Relaxed point defects in Ga3F8 (Immm)

Each is one defect in a periodic cell, named by the atoms that it adds and removes. Nearby atoms may have rearranged, and its site needn't be the most stable one. Unless it was free, the lattice is the bulk crystal's, which may come from another functional.

One Ga vacancy (F64Ga23, net moment 1 μB), relaxed in r2SCAN:
87
Lattice="-7.3908 7.1394 0 -7.3908 -7.1394 0 -14.7816 0 12.1993" pbc="T T T"
Ga -5.889 -0.073 0.012
Ga -8.386 -0.027 0.122
F -3.892 0.265 0.228
F -5.837 1.576 1.083
F -8.83 -5.883 1.293
F -5.482 -1.499 1.298
F -9.427 5.747 1.26
F -9.324 -1.248 1.368
F -12.499 -0.739 1.384
F -9.141 1.28 1.513
F -11.015 -4.82 2.361
F -13.125 -3.289 2.448
F -8.685 -3.54 2.601
F -8.734 3.592 2.645
Ga -12.821 -5.145 2.838
F -14.71 -1.287 2.872
Ga -9.353 -5.232 2.967
Ga -16.526 -1.747 3.092
F -7.314 -1.262 3.057
Ga -9.123 -1.698 3.169
Ga -12.849 -1.584 3.249
F -4.912 0.196 3.17
F -7.159 1.447 3.242
F -10.973 5.084 3.186
Ga -12.829 5.506 3.184
F -10.962 -2.125 3.324
Ga -8.958 1.837 3.333
F -16.78 0.134 3.515
F -13.135 3.714 3.546
F -9.41 0.069 3.828
F -12.555 0.016 3.888
F -10.358 2.469 4.365
F -12.403 -4.8 4.622
F -16.764 2.333 4.756
F -13.236 -2.427 4.902
F -16.432 -2.174 4.896
F -8.887 -2.308 4.956
F -12.961 5.632 5.071
F -15.498 -4.606 5.207
Ga -13.099 3.808 5.742
Ga -16.904 -3.72 5.958
Ga -12.232 -3.505 6.068
F -18.639 -3.143 6.193
Ga -17.225 3.704 6.172
F -20.31 2.235 7.147
F -17.056 -5.019 7.339
F -13.132 -2.302 7.331
F -12.837 2.051 7.284
F -16.532 2.281 7.28
F -16.265 -2.547 7.353
F -20.894 -2.481 7.454
F -16.411 4.834 7.468
F -20.675 -0.097 8.478
F -18.511 -1.668 8.641
F -16.307 -0.074 8.592
F -23.701 -0.044 8.695
F -18.482 1.392 8.921
F -22.23 2.128 8.903
F -18.495 5.551 8.897
F -13.309 -0.078 8.992
Ga -20.381 1.68 8.962
Ga -20.356 -1.863 9.112
Ga -16.669 -1.877 9.061
Ga -16.628 1.738 9.08
Ga -12.906 1.772 9.053
Ga -20.351 5.219 9.122
Ga -24.055 1.728 9.181
Ga -24.025 -1.804 9.29
F -14.765 2.039 9.293
F -18.505 -5.837 9.373
F -14.808 -2.097 9.521
F -19.991 3.442 9.526
F -19.994 -3.647 9.687
F -17.003 -3.631 9.664
F -22.19 -2.038 9.652
F -16.98 3.512 9.664
F -17.069 -1.32 10.828
F -20.52 1.236 10.755
F -20.033 -1.311 10.865
F -16.672 1.3 10.921
F -23.782 1.324 11.023
F -20.006 5.52 11.013
F -24.228 -1.201 11.056
F -20.28 -5.835 11.247
Ga -27.962 -0.25 12.025
F -22.342 6.711 12.013
Ga -16.887 -0.042 12.19
